Relaxed point defects in FeCo4Ga (C2/m)

Each is one defect in a periodic cell, named by the atoms that it adds and removes. Nearby atoms may have rearranged, and its site needn't be the most stable one. Unless it was free, the lattice is the bulk crystal's, which may come from another functional.

One interstitial S atom (Co48Fe12Ga12S, net moment 115.3 μB), relaxed in r2SCAN with the lattice free:
73
Lattice="7.245 -0.0001 5.3661 -1.7296 -8.7348 5.3853 -0.0001 -17.4701 0.0006" pbc="T T T"
Fe 0.021 -17.473 0.024
Fe 0.037 -14.557 0.027
Fe 0.037 -2.919 0.027
Co 0.984 -16.021 1.786
Co 1.006 -13.112 1.78
Co 0.965 -10.202 1.771
Co 0.965 -7.274 1.771
Co 1.006 -4.363 1.78
Co 0.984 -1.454 1.785
Ga -0.824 -20.396 2.694
Ga -0.862 -17.472 2.682
Ga 3.575 -15.97 2.735
Ga -0.824 -14.549 2.694
Ga 3.61 -13.106 2.678
Ga -0.837 -8.738 2.737
Ga 3.61 -4.369 2.678
Ga 3.575 -1.505 2.735
Ga -0.795 -11.705 2.786
Ga -0.795 -5.77 2.785
Co 1.792 -20.392 3.613
Co 1.791 -17.472 3.614
Co 1.792 -14.553 3.613
Co 1.814 -11.639 3.616
Co 1.807 -8.738 3.573
Co 1.814 -5.836 3.616
Co 4.473 -8.738 3.943
Co 0.114 -21.857 4.547
Co 0.066 -18.914 4.533
Co 0.066 -16.031 4.533
Co 4.578 -14.545 4.537
Co 0.114 -13.089 4.547
Co 4.566 -11.674 4.479
Co 4.566 -5.801 4.479
Co 4.578 -2.93 4.537
Co 4.574 -17.473 4.567
Co 0.114 -10.175 4.567
Co 0.114 -7.3 4.567
Fe -1.655 -20.435 5.353
Fe 2.771 -18.94 5.366
Fe 2.771 -16.005 5.366
Fe -1.655 -14.51 5.353
Fe 2.784 -13.092 5.378
Fe 2.803 -10.187 5.376
Fe 7.225 -8.738 5.369
Fe 2.803 -7.288 5.376
Fe 2.784 -4.383 5.378
S 4.778 -8.738 5.887
Co 0.994 -23.317 6.23
Co 0.962 -20.406 6.191
Co 5.476 -18.948 6.223
Co 0.942 -17.472 6.203
Co 5.476 -15.997 6.223
Co 0.962 -14.539 6.191
Co 5.47 -13.118 6.223
Co 0.994 -11.628 6.229
Co 5.47 -4.357 6.223
Co 5.588 -10.536 6.33
Co 0.989 -8.737 6.254
Co 5.587 -6.94 6.33
Co 3.747 -20.408 7.135
Co 3.761 -17.473 7.083
Co 3.747 -14.537 7.135
Co 3.707 -23.267 7.193
Co 3.708 -11.678 7.192
Co 3.522 -8.737 7.466
Ga 1.844 -19.032 7.937
Ga 1.844 -15.913 7.937
Co 4.601 -18.973 8.946
Co 4.601 -15.972 8.946
Co 4.598 -24.714 9.033
Co 4.568 -21.84 8.983
Co 4.568 -13.105 8.983
Co 4.599 -10.231 9.032
